Relaxed surfaces of GaClF2 (C2/m)

Miller indices refer to the conventional cell with roughly a = 11.0 Å, b = 3.8 Å, c = 6.2 Å, beta = 96.8°. A slab's termination, or an adsorbate's site, needn't be the most stable one. Unless it was free, the lattice is the bulk crystal's, which may come from another functional.

A (100) slab (6 Cl, 12 F and 6 Ga atoms), relaxed in r2SCAN+rVV10:
24
Lattice="3.8134 0 0 0 6.1898 0 0 0 28.3886" pbc="T T F"
Cl 0 1.489 6.998
F 0 4.574 7.615
Ga 0 3.032 8.744
Ga 0 6.125 8.729
F 1.907 6.125 8.73
F 1.907 3.029 8.752
F 0 1.478 9.854
Cl 0 4.587 10.475
Cl 1.907 2.154 12.456
F 1.907 5.253 13.076
F 0 0.609 14.194
Ga 1.907 0.609 14.194
F 0 3.704 14.194
Ga 1.907 3.704 14.194
F 1.907 2.155 15.312
Cl 1.907 5.254 15.933
Cl 0 2.821 17.914
F 0 5.93 18.535
Ga 0 4.377 19.644
F 1.907 4.379 19.636
Ga 0 1.283 19.659
F 1.907 1.284 19.658
F 0 2.834 20.773
Cl 0 5.919 21.391

A (100) slab (8 Cl, 16 F and 8 Ga atoms), relaxed in r2SCAN+rVV10 with the first 12 atoms held:
32
Lattice="3.8134 0 0 0 6.1898 0 0 0 33.8828" pbc="T T F"
F 0 0.609 14.194
Ga 1.907 0.609 14.194
F 0 3.704 14.194
Ga 1.907 3.704 14.194
F 1.907 2.155 15.313
Cl 1.907 5.253 15.924
Cl 0 2.764 17.958
F 0 5.862 18.57
Ga 0 1.219 19.688
F 1.907 1.219 19.688
Ga 0 4.313 19.688
F 1.907 4.313 19.688
Cl 0 1.488 7.002
F 0 4.574 7.619
Ga 0 3.031 8.748
Ga 0 6.125 8.734
F 1.907 6.124 8.735
F 1.907 3.028 8.755
F 0 1.478 9.858
Cl 0 4.585 10.479
Cl 1.907 2.155 12.457
F 1.907 5.253 13.074
F 0 2.765 20.808
Cl 0 5.863 21.426
Cl 1.907 3.433 23.404
F 1.907 0.35 24.024
F 0 1.893 25.147
Ga 1.907 1.893 25.149
F 0 4.99 25.128
Ga 1.907 4.987 25.135
F 1.907 3.444 26.264
Cl 1.907 0.34 26.881
